Relaxed structures from a DFT study of these cases:
- Ga on In's site with added H near the interface of amorphous HfO2 on amorphous In2O3
- Ga on In's site near the interface of amorphous HfO2 on amorphous In2O3

They can include metastable forms and reference structures, such as a clean host or a free molecule. Learned potentials proposed many of the starting structures, and made any amorphous part.

A periodic cell (GaHf40In51O158, charge +3, net moment 1 μB), relaxed in r2SCAN:
250
Lattice="11 0 0 0 11 0 0 0 26.2338" pbc="T T T"
O 10.882 9.473 0.033
Hf 7.713 8.154 0.22
Hf 5.522 5.5 0.312
O 9.519 7.173 0.318
O 5.845 9.481 0.252
O 10.971 4.54 0.442
In 1.819 5.628 0.541
In 9.794 0.195 0.61
O 1.084 0.781 0.553
O 3.848 6.476 0.605
O 7.73 0.862 0.717
O 2.706 3.644 0.984
O 2.722 9.565 1.205
In 0.753 2.798 1.251
In 5.759 0.344 1.384
In 4.391 8.322 1.469
O 3.794 1.239 1.583
O 6.468 7.262 1.697
O 8.621 9.365 1.7
O 9.902 1.952 1.846
In 10.626 8.388 1.932
In 7.943 2.877 2.011
O 5.569 4.617 2.084
O 1.452 7.245 2.124
In 2.138 0.159 2.469
O 6.117 2.026 2.626
In 4.194 3.056 2.678
O 8.272 4.766 2.934
O 1.069 5.099 2.856
O 0.194 10.228 3.076
O 1.383 2.05 3.206
O 5.603 10.153 3.219
In 6.536 5.924 3.418
In 7.446 9.127 3.376
O 4.25 7.548 3.465
In 10.118 5.421 3.584
O 9.979 7.534 3.782
In 10.311 1.458 3.868
In 2.447 6.489 3.885
O 8.275 2.029 4.078
O 3.499 4.504 4.157
In 6.345 0.959 4.544
O 2.646 10.591 4.514
O 4.347 1.981 4.626
O 10.465 3.504 4.634
In 1.579 3.657 4.622
O 7.129 7.533 4.59
In 4.222 9.091 4.922
O 7.857 10.437 4.935
In 0.762 9.621 5.052
O 6.415 4.946 5.344
O 2.236 8.094 5.345
In 8.309 3.579 5.506
O 9.204 5.512 5.64
O 1.303 5.611 5.58
O 10.694 0.53 5.673
In 4.782 3.688 5.799
In 8.932 7.545 5.757
In 3.184 0.892 6.14
O 6.698 2.369 6.205
O 5.057 10.682 6.206
O 1.825 2.599 6.405
O 10.317 8.957 6.485
In 8.959 10.639 6.648
O 4.607 7.919 6.754
In 10.759 4.995 6.976
In 6.044 6.321 6.957
In 2.634 6.76 7.05
O 4.194 5.209 7.203
O 7.456 7.907 7.268
O 9.625 3.17 7.396
In 0.325 1.638 7.505
O 4.201 2.353 7.454
O 1.858 10.921 7.607
In 5.998 1.369 7.865
In 5.68 9.364 7.974
O 1.551 5.062 8.146
O 7.396 10.781 8.087
O 9.998 6.508 8.237
O 10.114 0.177 8.374
In 2.946 3.633 8.516
O 7.225 5.266 8.557
O 1.658 7.739 8.591
In 0.363 9.341 8.556
O 4.683 0.039 9.065
In 8.202 7.248 9.142
O 1.478 2.2 9.335
In 8.689 3.561 9.331
O 5.984 8.025 9.53
In 2.63 0.382 9.611
O 6.617 2.465 9.559
In 0.608 6.133 9.656
O 9.569 8.915 9.68
O 10.415 4.428 10.025
In 8.694 10.893 9.991
In 6.01 4.546 10.1
O 4.038 4.168 10.166
O 1.325 10.012 10.445
O 9.345 1.871 10.623
In 5.475 1.081 10.857
O 6.77 10.4 10.879
In 0.356 2.896 11.075
O 8.017 7.289 11.208
O 7.765 4.255 11.293
O 3.551 7.402 11.299
Ga 5.415 7.789 11.258
O 3.514 1.211 11.368
O 0.492 7.139 11.442
O 1.672 4.663 11.554
O 5.704 5.961 11.661
In 9.734 8.286 11.79
In 1.979 8.624 11.843
In 3.632 5.343 11.956
O 9.045 10.283 12.074
In 8.32 2.602 12.432
O 6.767 1.123 12.462
In 7.668 5.884 12.688
O 0.921 1.586 12.75
O 10.22 3.684 12.887
In 0.238 5.496 12.91
O 5.748 8.592 12.943
In 2.975 2.285 13.102
O 4.495 3.663 13.079
In 7.183 10.135 13.195
O 0.214 9.027 13.293
In 10.504 10.977 13.338
O 9.522 6.76 13.399
O 3.057 9.087 13.568
O 9.277 1.547 14.02
O 3.97 6.045 14.126
O 7.182 3.35 14.156
O 1.618 3.901 14.216
O 6.73 5.915 14.522
O 3.681 1.008 14.596
Hf 0.104 2.653 14.606
Hf 4.457 8.038 14.631
O 8.689 9.203 14.646
O 0.806 6.424 14.723
Hf 5.419 4.245 14.793
In 2.238 10.471 14.84
O 6.907 0.292 15.101
Hf 10.348 7.89 15.065
O 0.511 0.56 15.163
Hf 2.439 5.468 15.513
Hf 7.956 2.156 15.631
O 9.657 3.594 15.669
O 6.113 8.365 15.67
O 1.046 8.874 15.789
O 3.61 3.821 15.91
O 3.796 9.745 16.112
Hf 4.936 0.612 16.197
O 9.185 6.446 16.202
O 3.277 7.219 16.237
O 5.912 2.558 16.266
Hf 7.121 6.803 16.381
Hf 8.088 10.039 16.446
O 9.188 0.752 16.587
O 0.916 2.496 16.604
O 5.699 5.328 16.68
O 10.037 9.095 16.862
Hf 9.375 4.713 17.31
Hf 0.131 0.843 17.429
O 1.813 5.066 17.384
Hf 2.35 8.562 17.416
O 8.039 3.188 17.499
O 6.295 10.705 17.452
O 3.656 1.143 17.621
O 7.745 8.361 17.632
Hf 2.607 3.126 17.66
O 1.447 10.384 17.925
Hf 6.257 3.979 18.01
O 0.774 7.476 18.147
O 7.648 5.613 18.232
O 4.43 3.413 18.564
O 10.644 4.474 18.777
O 8.586 10.281 18.807
Hf 10.108 8.597 18.934
O 10.087 1.586 19.034
O 1.52 1.683 18.957
Hf 6.631 9.652 19.106
O 3.218 9.049 19.197
Hf 2.959 0.161 19.4
Hf 1.265 5.823 19.368
O 5.868 7.838 19.391
O 2.166 3.896 19.645
O 3.198 6.281 19.602
O 9.049 7.244 19.879
O 5.012 10.711 19.893
Hf 0.258 2.946 20.142
O 6.154 4.466 20.088
Hf 7.159 6.393 20.226
O 10.567 9.946 20.327
Hf 8.975 0.572 20.424
Hf 4.123 3.66 20.536
Hf 4.068 7.682 20.55
O 7.241 1.78 20.588
O 0.473 7.477 20.613
O 3.698 1.687 20.78
O 7.237 10.218 21.038
O 0.322 4.929 21.18
O 1.987 10.724 21.223
O 9.615 2.475 21.342
O 8.472 5.126 21.271
Hf 5.663 0.756 21.53
O 5.507 6.65 21.539
Hf 7.49 3.473 21.82
Hf 0.89 9.103 21.796
Hf 9.916 6.536 21.855
O 1.127 2.47 21.989
O 3.231 4.712 21.999
O 7.84 7.561 22.01
O 5.408 2.836 22.145
O 2.796 8.04 22.074
O 9.328 0.12 22.38
O 10.035 8.52 22.675
O 4.286 10.912 22.728
Hf 2.504 1.05 22.824
Hf 8.069 9.546 22.887
Hf 1.345 4.438 23.016
O 6.5 4.765 23.201
O 0.665 6.453 23.209
Hf 10.264 1.764 23.276
Hf 6.533 6.779 23.41
O 6.809 0.297 23.501
O 8.249 2.771 23.506
Hf 4.483 4.371 23.615
O 6.183 8.809 23.638
O 0.834 0.552 23.78
O 3.039 2.795 23.822
O 9.22 6.264 23.922
O 1.182 8.997 23.876
O 10.8 3.63 24.019
O 4.605 6.399 24.037
Hf 2.652 7.284 24.045
O 2.511 5.205 24.526
Hf 5.049 10.283 24.529
Hf 10.482 7.848 24.72
O 8.595 9.009 24.819
O 3.15 0.387 24.882
O 9.391 1.108 25.013
O 3.551 8.883 24.955
Hf 7.456 1.748 25.077
In 9.408 4.689 25.306
O 4.986 3.877 25.525
O 6.901 6.55 25.467
O 5.503 1.119 25.561
O 1.285 7.323 25.646
Hf 1.812 10.044 25.595
In 3.588 2.212 25.864
O 7.856 3.559 26.164

A periodic cell (GaHf40In51O158, charge +4), relaxed in r2SCAN:
250
Lattice="11 0 0 0 11 0 0 0 26.2338" pbc="T T T"
O 10.889 9.479 0.035
Hf 7.716 8.164 0.228
Hf 5.521 5.496 0.292
O 9.514 7.171 0.3
O 5.837 9.488 0.262
O 10.968 4.554 0.474
In 9.796 0.201 0.614
O 1.09 0.801 0.564
In 1.816 5.639 0.558
O 3.852 6.481 0.576
O 7.732 0.869 0.727
O 2.712 3.66 1.001
O 2.73 9.601 1.188
In 0.762 2.824 1.305
In 5.758 0.35 1.394
In 4.369 8.319 1.448
O 3.8 1.261 1.6
O 6.484 7.285 1.714
O 8.641 9.362 1.709
O 9.913 1.948 1.862
In 10.668 8.38 1.93
In 7.956 2.869 2.005
O 5.568 4.622 2.068
O 1.434 7.2 2.104
In 2.147 0.162 2.477
O 6.133 2.03 2.639
In 4.21 3.068 2.701
O 8.281 4.754 2.93
O 1.058 4.955 2.939
O 0.215 10.218 3.104
O 1.387 2.024 3.243
O 5.617 10.173 3.249
In 6.55 5.915 3.394
O 4.234 7.557 3.444
In 7.439 9.113 3.369
In 10.121 5.397 3.579
O 9.956 7.508 3.753
In 10.315 1.426 3.878
In 2.415 6.498 3.854
O 8.29 2.033 4.082
O 3.519 4.517 4.188
O 2.679 10.606 4.526
In 6.371 0.963 4.555
O 4.379 1.996 4.647
In 1.595 3.645 4.645
O 7.1 7.52 4.607
O 10.463 3.475 4.68
In 4.236 9.099 4.899
O 7.887 10.421 4.94
In 0.804 9.647 5.088
O 6.448 4.937 5.324
O 2.251 8.094 5.342
In 8.342 3.58 5.528
O 1.347 5.612 5.617
O 10.695 0.522 5.696
O 9.237 5.527 5.661
In 8.959 7.567 5.699
In 4.813 3.711 5.821
In 3.222 0.9 6.154
O 6.747 2.36 6.219
O 5.085 10.691 6.227
O 1.854 2.605 6.434
O 10.347 8.944 6.501
O 4.63 7.944 6.736
In 8.956 10.607 6.677
In 6.114 6.405 6.844
In 10.804 5.019 6.992
In 2.688 6.756 7.045
O 7.518 7.992 7.236
O 4.289 5.236 7.282
O 4.246 2.371 7.445
O 9.673 3.202 7.427
In 0.34 1.634 7.506
O 1.873 10.91 7.598
In 6.047 1.381 7.888
In 5.645 9.421 7.982
O 1.62 5.051 8.179
O 7.412 10.778 8.16
O 10.078 6.505 8.303
O 10.124 0.189 8.382
In 2.974 3.594 8.527
O 7.303 5.387 8.463
In 0.379 9.333 8.546
O 1.682 7.727 8.581
O 4.696 0.157 9.104
In 8.25 7.321 9.097
O 1.502 2.182 9.346
In 8.729 3.59 9.342
O 6.684 2.648 9.45
O 6.002 8.111 9.532
In 2.649 0.35 9.625
In 0.698 6.106 9.701
O 9.582 8.96 9.699
In 6.052 4.733 9.944
In 8.715 10.946 10.007
O 10.453 4.429 10.072
O 4.22 3.822 10.225
O 1.337 9.981 10.418
O 9.376 1.896 10.651
In 5.229 1.76 10.806
O 6.73 0.175 10.951
In 0.385 2.855 11.097
O 3.501 7.333 11.223
O 8.054 7.256 11.155
Ga 5.332 7.802 11.197
O 7.732 4.274 11.277
O 3.412 1.188 11.456
O 1.714 4.657 11.531
O 0.493 7.122 11.465
O 5.675 5.976 11.585
In 9.736 8.278 11.795
In 1.976 8.612 11.826
In 3.669 5.276 11.973
O 8.9 10.229 12.081
O 6.782 1.011 12.229
In 8.351 2.643 12.424
In 7.672 5.907 12.655
O 0.84 1.55 12.794
O 5.737 8.606 12.842
O 10.218 3.7 12.896
In 0.233 5.502 12.918
O 4.511 3.558 13.039
In 2.888 2.267 13.191
O 0.237 9.043 13.268
In 7.148 10.052 13.323
O 9.516 6.8 13.42
O 3.1 9.057 13.509
In 10.347 10.891 13.462
O 9.233 1.546 14.019
O 7.12 3.199 14.105
O 3.959 6.007 14.083
O 1.61 3.864 14.202
O 6.736 5.804 14.473
O 3.626 0.962 14.622
Hf 0.077 2.622 14.614
Hf 4.429 8.02 14.625
O 8.819 9.317 14.651
Hf 5.419 4.165 14.781
O 0.794 6.366 14.756
In 2.2 10.405 14.787
O 6.884 0.26 15.081
Hf 10.414 7.908 15.134
O 0.481 0.53 15.195
O 6.223 8.335 15.445
Hf 2.451 5.435 15.515
Hf 7.939 2.12 15.655
O 9.606 3.568 15.66
O 1.142 8.835 15.743
O 3.6 3.768 15.878
O 3.846 9.688 16.064
Hf 4.904 0.577 16.206
O 9.156 6.421 16.195
O 3.348 7.162 16.238
O 5.9 2.53 16.262
Hf 7.121 6.75 16.333
Hf 8.093 9.995 16.497
O 9.17 0.725 16.603
O 0.891 2.492 16.599
O 5.701 5.285 16.641
O 9.91 8.986 16.935
Hf 9.355 4.69 17.312
Hf 0.125 0.822 17.433
O 1.839 5.036 17.384
Hf 2.344 8.535 17.364
O 8.022 3.163 17.517
O 6.294 10.736 17.459
O 3.615 1.094 17.615
O 7.479 8.336 17.598
Hf 2.592 3.088 17.662
Hf 6.243 3.962 18.014
O 1.381 10.324 17.968
O 0.8 7.43 18.117
O 7.631 5.599 18.216
O 4.417 3.38 18.554
O 10.641 4.458 18.764
O 8.558 10.209 18.815
O 1.5 1.659 18.948
O 10.066 1.565 19.03
Hf 10.186 8.597 18.967
Hf 6.583 9.655 19.119
O 3.209 9.021 19.184
Hf 2.93 0.128 19.416
Hf 1.268 5.799 19.359
O 5.832 7.847 19.459
O 2.148 3.865 19.641
O 3.204 6.227 19.621
O 9.043 7.257 19.839
O 4.979 10.721 19.896
Hf 0.237 2.931 20.139
O 6.135 4.472 20.073
Hf 7.154 6.397 20.213
Hf 8.954 0.556 20.424
O 10.562 9.974 20.362
Hf 4.105 3.663 20.527
O 7.224 1.782 20.583
O 0.471 7.496 20.591
Hf 4.038 7.658 20.558
O 3.673 1.689 20.788
O 7.21 10.227 21.043
O 0.311 4.934 21.172
O 1.983 10.718 21.238
O 9.598 2.473 21.336
O 8.461 5.133 21.259
Hf 5.642 0.768 21.529
O 5.497 6.63 21.552
Hf 7.483 3.474 21.815
Hf 9.903 6.542 21.847
Hf 0.883 9.108 21.815
O 1.105 2.469 21.993
O 3.214 4.71 21.994
O 7.831 7.567 21.993
O 5.394 2.848 22.135
O 2.783 8.038 22.088
O 9.304 0.13 22.386
O 10.022 8.524 22.67
O 4.277 10.918 22.735
Hf 2.501 1.065 22.828
Hf 8.05 9.555 22.89
Hf 1.335 4.441 23.016
O 6.501 4.764 23.205
O 0.658 6.464 23.193
Hf 10.252 1.773 23.279
Hf 6.539 6.779 23.409
O 6.795 0.3 23.51
O 8.236 2.76 23.496
Hf 4.475 4.378 23.603
O 6.176 8.808 23.645
O 0.832 0.557 23.793
O 3.025 2.81 23.824
O 9.208 6.272 23.909
O 1.17 9.004 23.885
O 10.784 3.644 24.023
O 4.606 6.402 24.039
Hf 2.654 7.292 24.054
O 2.503 5.214 24.521
Hf 5.049 10.295 24.535
Hf 10.463 7.865 24.716
O 8.591 9.024 24.82
O 3.155 0.413 24.883
O 9.386 1.114 25.017
O 3.536 8.898 24.962
Hf 7.453 1.758 25.082
In 9.414 4.72 25.328
O 4.983 3.876 25.511
O 6.901 6.56 25.471
O 5.503 1.126 25.574
O 1.258 7.298 25.631
Hf 1.804 10.085 25.583
In 3.584 2.23 25.875
O 7.86 3.57 26.162

A periodic cell (GaHf40In51O158, charge +2), relaxed in r2SCAN:
250
Lattice="11 0 0 0 11 0 0 0 26.2338" pbc="T T T"
O 10.906 9.509 0.035
Hf 5.365 5.521 0.164
O 9.519 7.216 0.315
Hf 7.733 8.22 0.262
O 5.844 9.517 0.254
O 10.941 4.585 0.44
O 1.108 0.859 0.543
In 9.815 0.234 0.618
O 3.768 6.571 0.603
O 7.73 0.892 0.73
In 1.697 5.763 0.794
O 2.717 3.734 0.982
O 2.812 9.723 1.143
In 0.775 2.894 1.337
In 5.742 0.394 1.387
In 4.365 8.377 1.496
O 3.799 1.329 1.592
O 8.669 9.44 1.721
O 9.929 1.988 1.849
O 6.556 7.514 1.879
In 7.965 2.877 1.976
O 5.544 4.737 1.981
In 10.657 8.447 1.973
O 1.419 7.388 2.206
In 2.156 0.202 2.468
O 6.118 2.109 2.609
In 4.218 3.147 2.665
O 8.282 4.743 2.944
O 1.033 4.878 2.888
O 0.208 10.29 3.132
O 5.618 10.227 3.246
O 1.381 2.023 3.258
In 6.563 5.934 3.36
In 7.405 9.066 3.367
O 4.207 7.597 3.473
In 10.136 5.41 3.573
O 9.831 7.521 3.735
In 10.318 1.44 3.873
In 2.359 6.55 3.856
O 8.286 2 4.042
O 3.516 4.557 4.167
In 6.378 0.974 4.52
O 2.687 10.633 4.525
O 4.379 2.019 4.627
In 1.591 3.662 4.621
O 10.447 3.482 4.74
O 7.026 7.498 4.692
In 4.225 9.122 4.927
O 7.868 10.386 4.944
In 0.815 9.701 5.107
O 6.438 4.915 5.281
O 2.238 8.135 5.386
In 8.329 3.582 5.466
O 9.202 5.542 5.64
O 1.317 5.641 5.582
O 10.685 0.552 5.711
In 8.948 7.586 5.714
In 4.793 3.733 5.794
In 3.229 0.936 6.143
O 6.767 2.348 6.194
O 5.08 10.713 6.24
O 1.859 2.634 6.436
O 10.349 8.969 6.495
In 8.948 10.624 6.668
In 6.122 6.441 6.759
O 4.626 7.971 6.76
In 10.777 5.004 6.941
In 2.672 6.775 7.046
O 4.271 5.266 7.242
O 7.511 8.042 7.248
O 4.259 2.404 7.436
In 0.335 1.659 7.504
O 9.672 3.201 7.457
O 1.878 10.934 7.591
In 6.055 1.404 7.87
In 5.667 9.438 7.982
O 1.591 5.064 8.158
O 10.034 6.502 8.238
O 7.42 10.804 8.164
O 10.13 0.196 8.384
O 7.269 5.419 8.426
In 2.964 3.62 8.505
In 0.387 9.357 8.535
O 1.677 7.747 8.587
O 4.702 0.192 9.105
In 8.242 7.324 9.083
O 1.504 2.2 9.345
O 6.695 2.658 9.443
In 8.755 3.601 9.363
In 2.653 0.372 9.62
In 0.617 6.149 9.636
O 6.035 8.165 9.556
O 9.6 8.956 9.701
In 6.057 4.739 9.917
In 8.728 10.943 10.01
O 10.46 4.453 10.134
O 4.221 3.837 10.203
O 1.353 9.993 10.416
O 9.391 1.893 10.663
In 5.242 1.76 10.797
O 6.745 0.18 10.942
In 0.4 2.859 11.114
O 8.105 7.212 11.138
O 3.509 7.32 11.204
Ga 5.329 7.806 11.188
O 7.728 4.259 11.277
O 3.42 1.205 11.455
O 0.518 7.099 11.451
O 1.747 4.588 11.612
O 5.691 5.979 11.567
In 9.757 8.264 11.797
In 1.993 8.604 11.809
In 3.687 5.271 11.966
O 8.905 10.209 12.084
O 6.794 0.994 12.231
In 8.359 2.632 12.433
In 7.684 5.902 12.653
O 0.842 1.537 12.805
O 5.747 8.605 12.817
O 10.219 3.69 12.926
In 0.239 5.491 12.914
O 4.532 3.55 13.037
In 2.89 2.277 13.195
O 0.265 9.035 13.259
In 7.16 10.027 13.341
O 9.534 6.803 13.427
O 3.133 9.054 13.485
In 10.348 10.87 13.475
O 9.236 1.526 14.027
O 7.13 3.17 14.111
O 3.967 6.003 14.073
O 1.618 3.83 14.246
O 6.748 5.779 14.468
O 3.627 0.953 14.62
Hf 0.079 2.602 14.627
Hf 4.455 8.017 14.622
O 8.86 9.322 14.658
Hf 5.439 4.151 14.778
O 0.802 6.337 14.762
In 2.214 10.379 14.776
O 6.891 0.242 15.085
O 0.489 0.501 15.203
Hf 10.454 7.914 15.158
O 6.266 8.333 15.382
Hf 2.471 5.424 15.514
Hf 7.945 2.093 15.668
O 9.606 3.55 15.674
O 1.201 8.796 15.729
O 3.618 3.755 15.878
O 3.874 9.671 16.053
Hf 4.913 0.559 16.203
O 9.165 6.425 16.21
O 3.396 7.137 16.249
O 5.909 2.517 16.263
Hf 7.127 6.761 16.341
Hf 8.101 9.954 16.515
O 9.169 0.704 16.611
O 0.885 2.458 16.614
O 5.717 5.279 16.638
O 9.929 8.999 16.951
Hf 9.35 4.684 17.316
Hf 0.13 0.772 17.43
O 1.851 5.016 17.379
Hf 2.359 8.502 17.361
O 8.023 3.148 17.528
O 6.301 10.736 17.463
O 3.618 1.073 17.608
Hf 2.595 3.057 17.649
O 7.42 8.314 17.612
Hf 6.249 3.956 18.012
O 1.415 10.296 17.967
O 0.806 7.405 18.117
O 7.633 5.585 18.231
O 4.423 3.358 18.539
O 10.644 4.437 18.753
O 8.55 10.181 18.817
O 1.502 1.62 18.949
O 10.069 1.532 19.023
Hf 10.183 8.572 18.964
Hf 6.573 9.62 19.109
O 3.215 8.974 19.208
Hf 2.931 0.085 19.413
Hf 1.277 5.774 19.358
O 5.821 7.826 19.528
O 2.147 3.832 19.618
O 3.213 6.192 19.634
O 9.04 7.234 19.846
O 4.978 10.709 19.879
Hf 0.239 2.901 20.125
O 6.128 4.461 20.074
Hf 7.14 6.385 20.242
Hf 8.95 0.53 20.412
O 10.565 9.949 20.357
Hf 4.105 3.627 20.509
O 7.222 1.759 20.57
O 0.475 7.473 20.602
Hf 4.041 7.604 20.612
O 3.665 1.658 20.788
O 7.201 10.202 21.037
O 0.32 4.917 21.151
O 1.991 10.674 21.236
O 9.594 2.453 21.318
O 8.458 5.113 21.274
Hf 5.643 0.738 21.519
O 5.49 6.582 21.637
Hf 7.482 3.447 21.809
Hf 0.885 9.077 21.831
Hf 9.893 6.532 21.851
O 1.098 2.44 21.975
O 3.209 4.677 21.95
O 7.827 7.554 21.989
O 5.396 2.829 22.118
O 2.767 7.967 22.135
O 9.297 0.11 22.371
O 10.017 8.511 22.677
O 4.28 10.88 22.716
Hf 2.508 1.044 22.813
Hf 8.042 9.538 22.89
Hf 1.322 4.432 23.001
O 6.523 4.724 23.233
O 0.552 6.412 23.237
Hf 10.25 1.743 23.263
O 6.789 0.272 23.493
O 8.237 2.716 23.473
Hf 6.627 6.729 23.474
Hf 4.464 4.37 23.561
O 6.191 8.765 23.666
O 0.831 0.524 23.766
O 3.011 2.798 23.797
O 9.072 6.283 23.918
O 1.172 8.968 23.903
O 10.768 3.621 23.996
Hf 2.655 7.271 24.13
O 4.688 6.344 24.2
O 2.543 5.21 24.421
Hf 5.056 10.276 24.535
Hf 10.461 7.859 24.74
O 3.159 0.417 24.845
O 8.595 9.04 24.825
O 9.382 1.085 25
O 3.548 8.898 24.96
Hf 7.447 1.743 25.076
In 9.406 4.702 25.291
O 4.959 3.828 25.467
O 5.498 1.117 25.556
O 6.884 6.581 25.592
O 1.248 7.273 25.647
Hf 1.812 10.106 25.588
In 3.535 2.234 25.865
O 7.879 3.537 26.124

A periodic cell (GaHf40In51O158, charge -1, net moment 1 μB), relaxed in r2SCAN:
250
Lattice="11 0 0 0 11 0 0 0 26.2338" pbc="T T T"
O 10.896 9.506 0.018
Hf 7.708 8.187 0.215
O 5.87 9.513 0.207
Hf 5.465 5.585 0.28
O 9.517 7.173 0.258
O 10.986 4.592 0.392
In 9.847 0.256 0.618
O 1.082 0.852 0.553
O 3.808 6.579 0.565
O 7.749 0.876 0.718
In 1.75 5.756 0.72
O 2.715 3.724 0.985
O 2.817 9.705 1.127
In 5.746 0.387 1.362
In 0.765 2.929 1.394
In 4.379 8.378 1.537
O 3.785 1.308 1.573
O 6.444 7.298 1.668
O 8.659 9.357 1.671
O 9.908 2.011 1.861
In 10.681 8.387 1.944
In 7.941 2.912 2.017
O 5.533 4.688 2.047
O 1.468 7.339 2.17
In 2.14 0.179 2.466
O 6.103 2.074 2.599
In 4.185 3.117 2.676
O 1.001 4.817 2.87
O 8.242 4.794 2.949
O 5.603 10.143 3.129
O 0.181 10.248 3.08
O 1.367 1.989 3.27
In 7.467 9.158 3.342
In 6.478 5.959 3.434
O 4.247 7.514 3.485
In 10.124 5.384 3.613
O 9.937 7.502 3.756
In 10.277 1.434 3.888
In 2.348 6.49 3.853
O 8.242 2.029 4.054
O 3.48 4.533 4.172
In 6.323 0.962 4.528
O 2.67 10.556 4.488
O 4.333 2.005 4.603
In 1.554 3.634 4.648
O 7.093 7.585 4.562
O 10.412 3.451 4.721
O 7.882 10.461 4.896
In 4.23 9.043 4.958
In 0.781 9.623 5.067
O 6.397 4.987 5.371
O 2.233 8.076 5.369
In 8.296 3.573 5.518
O 1.246 5.608 5.57
O 10.692 0.501 5.687
O 9.192 5.508 5.666
In 8.9 7.539 5.709
In 4.772 3.704 5.798
In 3.192 0.877 6.111
O 5.086 10.695 6.134
O 6.674 2.385 6.183
O 1.823 2.57 6.423
O 10.322 8.912 6.48
In 8.968 10.593 6.644
O 4.614 7.915 6.78
In 10.733 4.963 7.01
In 6.022 6.299 7.079
In 2.615 6.73 7.053
O 4.17 5.185 7.238
O 7.496 7.869 7.277
O 4.203 2.332 7.445
O 9.616 3.121 7.415
In 0.319 1.601 7.527
O 1.86 10.886 7.569
In 5.998 1.333 7.822
In 5.736 9.302 8.036
O 7.397 10.752 8.043
O 1.544 5.016 8.145
O 10.032 6.456 8.314
O 10.114 0.12 8.394
In 2.944 3.591 8.527
O 7.25 5.182 8.581
O 1.661 7.682 8.622
In 0.354 9.275 8.569
O 4.692 10.964 8.978
In 8.231 7.176 9.161
In 8.685 3.487 9.342
O 1.49 2.15 9.359
O 5.93 7.726 9.403
O 6.629 2.413 9.531
In 2.659 0.33 9.564
In 0.648 6.051 9.722
O 9.579 8.857 9.715
O 10.429 4.343 10.018
In 8.661 10.819 10.003
In 6.011 4.479 10.13
O 4.026 4.134 10.188
O 1.362 9.967 10.411
O 9.322 1.818 10.65
In 5.602 0.899 10.804
O 6.764 10.171 10.767
In 0.343 2.837 11.114
O 7.991 7.27 11.231
O 3.584 7.386 11.25
Ga 5.48 7.733 11.196
O 3.616 1.088 11.3
O 7.775 4.238 11.317
O 1.647 4.695 11.547
O 0.49 7.128 11.48
O 5.705 5.906 11.684
In 9.727 8.266 11.835
In 2.008 8.601 11.819
In 3.619 5.346 11.954
O 9.034 10.27 12.096
In 8.272 2.568 12.445
O 6.648 1.245 12.543
In 7.669 5.865 12.728
O 1.023 1.637 12.797
O 10.209 3.671 12.899
O 5.776 8.54 12.895
In 3.079 2.172 12.986
In 0.231 5.492 12.978
In 7.07 10.217 13.007
O 4.468 3.659 13.108
O 0.259 9.017 13.324
O 9.519 6.771 13.452
O 3.153 9.064 13.51
In 10.237 10.793 13.675
O 9.269 1.578 14.047
O 3.925 6.059 14.095
O 7.235 3.456 14.228
O 1.567 4.003 14.262
O 6.615 5.992 14.512
O 3.671 0.972 14.58
Hf 0.157 2.642 14.571
Hf 4.538 8.029 14.597
O 8.844 9.324 14.649
In 2.234 10.414 14.749
Hf 5.415 4.247 14.797
O 0.789 6.423 14.814
O 6.907 0.291 15.108
O 0.518 0.539 15.193
Hf 10.46 7.952 15.176
Hf 2.456 5.486 15.522
Hf 7.951 2.14 15.641
O 6.249 8.442 15.564
O 9.701 3.571 15.699
O 1.2 8.869 15.748
O 3.609 3.819 15.918
O 3.857 9.734 16.071
Hf 4.94 0.589 16.172
O 9.145 6.457 16.224
O 5.904 2.558 16.261
O 3.415 7.183 16.279
Hf 7.112 6.815 16.396
Hf 8.054 9.981 16.461
O 9.171 0.722 16.595
O 0.948 2.465 16.596
O 5.708 5.316 16.691
O 9.94 9.079 16.939
Hf 9.374 4.708 17.291
Hf 2.38 8.563 17.33
Hf 0.129 0.814 17.412
O 1.833 5.058 17.399
O 8.039 3.181 17.507
O 6.283 10.75 17.478
O 3.64 1.117 17.606
Hf 2.612 3.107 17.644
O 7.531 8.35 17.681
Hf 6.259 3.967 18.013
O 1.413 10.358 17.981
O 0.8 7.46 18.106
O 7.64 5.603 18.249
O 4.436 3.383 18.565
O 10.645 4.473 18.759
O 8.557 10.258 18.833
Hf 10.163 8.621 18.929
O 10.079 1.586 19.018
O 1.511 1.673 18.96
Hf 6.6 9.664 19.11
O 3.215 9.031 19.198
Hf 1.276 5.825 19.34
Hf 2.94 0.143 19.39
O 5.828 7.863 19.48
O 2.159 3.884 19.635
O 3.213 6.239 19.627
O 9.071 7.252 19.85
O 4.984 10.739 19.897
Hf 0.255 2.949 20.121
O 6.142 4.482 20.083
Hf 7.157 6.418 20.207
O 10.57 9.984 20.341
Hf 8.966 0.578 20.41
Hf 4.113 3.673 20.528
O 7.231 1.802 20.57
O 0.495 7.51 20.59
Hf 4.047 7.665 20.57
O 3.675 1.704 20.792
O 7.208 10.251 21.046
O 0.32 4.958 21.155
O 1.993 10.73 21.234
O 9.608 2.498 21.32
O 8.458 5.152 21.269
Hf 5.65 0.776 21.521
O 5.499 6.623 21.569
Hf 7.478 3.49 21.809
Hf 9.91 6.565 21.83
Hf 0.895 9.119 21.802
O 1.114 2.491 21.98
O 3.22 4.723 21.978
O 7.831 7.602 21.967
O 5.402 2.855 22.131
O 2.789 8.036 22.102
O 9.314 0.15 22.37
O 10.029 8.547 22.655
O 4.287 10.933 22.723
Hf 2.511 1.082 22.817
Hf 8.055 9.574 22.879
Hf 1.331 4.474 23.005
O 6.506 4.767 23.208
O 0.623 6.476 23.203
Hf 10.256 1.797 23.264
Hf 6.577 6.782 23.404
O 6.806 0.305 23.505
O 8.23 2.75 23.475
Hf 4.468 4.412 23.608
O 6.181 8.815 23.622
O 0.834 0.584 23.77
O 3.03 2.83 23.812
O 9.157 6.304 23.873
O 1.175 9.025 23.875
O 10.758 3.679 23.978
O 4.644 6.423 24.087
Hf 2.656 7.306 24.085
O 2.53 5.238 24.461
Hf 5.059 10.305 24.534
Hf 10.476 7.885 24.709
O 8.59 9.035 24.801
O 3.158 0.445 24.857
O 3.548 8.934 24.92
O 9.4 1.124 25
Hf 7.467 1.772 25.088
In 9.405 4.775 25.317
O 4.975 3.919 25.514
O 6.921 6.561 25.464
O 5.505 1.161 25.551
O 1.266 7.329 25.629
Hf 1.817 10.113 25.588
In 3.558 2.269 25.872
O 7.889 3.567 26.143
